Relaxed surfaces of HfSnO4 (P2/c)

Miller indices refer to the conventional cell with roughly a = 4.8 Å, b = 5.7 Å, c = 5.2 Å, beta = 90.5°. A slab's termination, or an adsorbate's site, needn't be the most stable one. Unless it was free, the lattice is the bulk crystal's, which may come from another functional.

A (010) slab (4 Hf, 16 O and 4 Sn atoms), relaxed in r2SCAN:
24
Lattice="4.8295 0 0 0.1016 5.2338 0 0 0 25.2408" pbc="T T F"
O 3.633 2.782 7.518
O 1.349 5.069 7.518
Sn 2.44 1.308 8.067
Hf 0.076 3.925 8.654
O 3.735 0.356 9.2
O 1.145 2.261 9.2
O 3.788 3.03 10.356
O 1.194 4.82 10.356
Hf 0.025 1.308 10.803
Sn 2.491 3.925 11.628
O 3.519 0.388 12.028
O 1.362 2.228 12.028
O 3.569 3.005 13.212
O 1.412 4.845 13.212
Sn 2.44 1.308 13.613
Hf 0.076 3.925 14.438
O 3.738 0.413 14.885
O 1.143 2.204 14.885
O 3.786 2.973 16.041
O 1.196 4.878 16.041
Hf 0.025 1.308 16.587
Sn 2.491 3.925 17.174
O 3.583 0.165 17.723
O 1.298 2.452 17.723

A (001) slab (4 Hf, 16 O and 4 Sn atoms), relaxed in r2SCAN:
24
Lattice="4.8295 0 0 0 5.7395 0 0 0 24.6806" pbc="T T F"
O 3.353 0.408 7.574
O 3.642 3.282 7.588
Hf 4.527 4.8 8.403
Sn 2.497 1.926 8.472
O 0.965 0.71 9.179
O 1.328 3.534 9.213
O 3.452 2.198 10.247
O 3.707 5.055 10.189
Hf 0.041 0.975 11.021
Sn 2.338 3.797 11.018
O 1.086 5.106 11.905
O 1.316 2.232 11.951
O 3.513 3.507 12.73
O 3.744 0.634 12.775
Sn 2.492 1.942 13.662
Hf 4.788 4.765 13.66
O 1.378 3.542 14.433
O 1.123 0.684 14.492
O 3.501 2.206 15.468
O 3.865 5.03 15.501
Sn 2.333 3.813 16.208
Hf 0.302 0.939 16.277
O 1.187 2.458 17.092
O 1.477 5.331 17.106

A (21-1) slab (12 Hf, 48 O and 12 Sn atoms), relaxed in r2SCAN:
72
Lattice="7.7682 0 0 0.6499 9.1776 0 0 0 26.9189" pbc="T T F"
O 2.733 7.677 7.364
O 2.512 3.759 7.484
Hf 2.431 5.871 7.955
O 7.564 0.017 8.071
O 4.762 0.977 8.103
O 8.082 5.065 8.238
Sn 3.713 2.519 8.442
Sn 0.641 3.169 8.743
O 1.929 1.637 8.831
O 4.122 5.619 8.828
Hf 2.155 8.761 8.961
Hf 6.176 0.205 9.393
O 6.721 2.428 9.457
O 1.7 6.822 9.556
O 6.492 7.36 9.731
O 4.037 3.219 10.238
Sn 7.853 5.91 10.259
O 3.871 8.383 10.279
O 1.171 4.068 10.471
Sn 4.72 6.494 10.502
O 0.168 0.077 10.626
O 6.154 4.982 10.881
O 5.286 0.979 11.218
Hf 5.863 2.979 11.339
O 3.275 5.593 11.667
Hf 2.674 3.566 11.782
O 2.344 1.554 11.879
Sn 3.729 0.04 12.13
O 0.522 6.46 12.16
O 5.326 7.379 12.331
Sn 0.573 0.622 12.512
O 7.448 2.497 12.49
O 4.487 3.333 12.84
O 2.628 8.328 12.915
Hf 2.341 6.356 13.328
O 1.738 4.269 13.432
O 7.456 8.887 13.487
Hf 6.853 6.8 13.591
O 6.566 4.828 14.004
O 4.057 0.646 14.079
O 1.097 1.482 14.429
Sn 7.971 3.357 14.407
O 3.868 5.777 14.588
Sn 4.815 3.939 14.789
O 0.904 6.696 14.759
O 6.201 2.425 15.04
Hf 5.871 0.412 15.137
O 5.919 7.564 15.252
Hf 2.681 1 15.58
O 3.258 3 15.701
O 3.04 8.175 16.038
O 0.608 3.902 16.293
Sn 4.475 6.663 16.417
O 8.024 9.088 16.448
O 5.324 4.773 16.639
O 4.507 0.76 16.681
Sn 1.341 7.247 16.66
O 2.703 5.796 17.188
O 7.495 6.334 17.363
O 1.823 1.551 17.462
Hf 2.369 3.774 17.526
Hf 7.039 4.396 17.958
O 6.616 2.342 18.088
O 5.072 7.538 18.091
Sn 0.135 0.81 18.176
Sn 4.831 1.459 18.477
O 1.112 8.091 18.681
O 3.782 3.002 18.816
O 0.98 3.961 18.848
Hf 6.763 7.286 18.964
O 6.033 0.22 19.435
O 6.461 5.48 19.555

A (12-1) slab (10 Hf, 40 O and 10 Sn atoms), relaxed in r2SCAN:
60
Lattice="7.1908 0 0 0.5672 9.0755 0 0 0 26.7045" pbc="T T F"
O 5.069 7.312 7.498
O 1.367 7.037 7.745
O 6.74 0.546 7.857
O 2.442 0.504 8.096
Sn 3.223 7.626 8.087
Hf 6.809 7.821 8.436
Hf 0.893 1.199 9.132
O 6.487 2.503 9.707
O 1.208 4.519 9.716
O 5.367 8.986 9.801
O 3.411 6.79 9.933
Sn 4.551 1.888 9.96
O 4.45 4.006 9.965
O 6.227 6.474 10.075
O 0.995 8.624 10.107
O 2.56 1.968 10.346
Sn 6.488 4.501 10.258
Hf 2.782 5.005 10.773
Hf 4.86 7.605 11.283
O 4.65 1.83 11.993
O 1.495 6.239 12.003
Sn 1.275 8.254 12.075
O 3.294 8.745 12.061
O 6.702 4.081 12.206
O 0.596 1.277 12.349
O 4.326 5.869 12.258
O 2.367 3.779 12.425
Sn 2.614 1.76 12.468
O 6.429 8.152 12.522
Hf 6.218 2.315 13.201
Hf 0.973 4.945 13.503
Sn 4.577 5.5 14.236
O 1.329 8.183 14.182
O 4.824 3.481 14.28
O 2.865 1.39 14.446
O 6.595 5.983 14.356
O 0.489 3.179 14.498
O 4.465 7.59 14.643
Sn 6.483 8.081 14.629
O 5.695 1.021 14.701
O 2.541 5.43 14.712
Hf 2.898 8.73 15.421
Hf 4.409 2.254 15.931
Sn 0.703 2.758 16.447
O 4.631 5.292 16.358
O 0.964 0.786 16.629
O 6.763 7.711 16.598
O 2.74 3.254 16.74
Sn 2.64 5.372 16.744
O 3.78 0.47 16.771
O 2.391 7.349 16.904
O 5.983 2.74 16.989
O 0.704 4.756 16.997
Hf 6.298 6.061 17.573
Hf 0.949 8.514 18.269
O 4.749 6.756 18.608
Sn 4.535 8.709 18.618
O 0.45 6.713 18.847
O 5.824 0.223 18.96
O 2.689 9.023 19.206
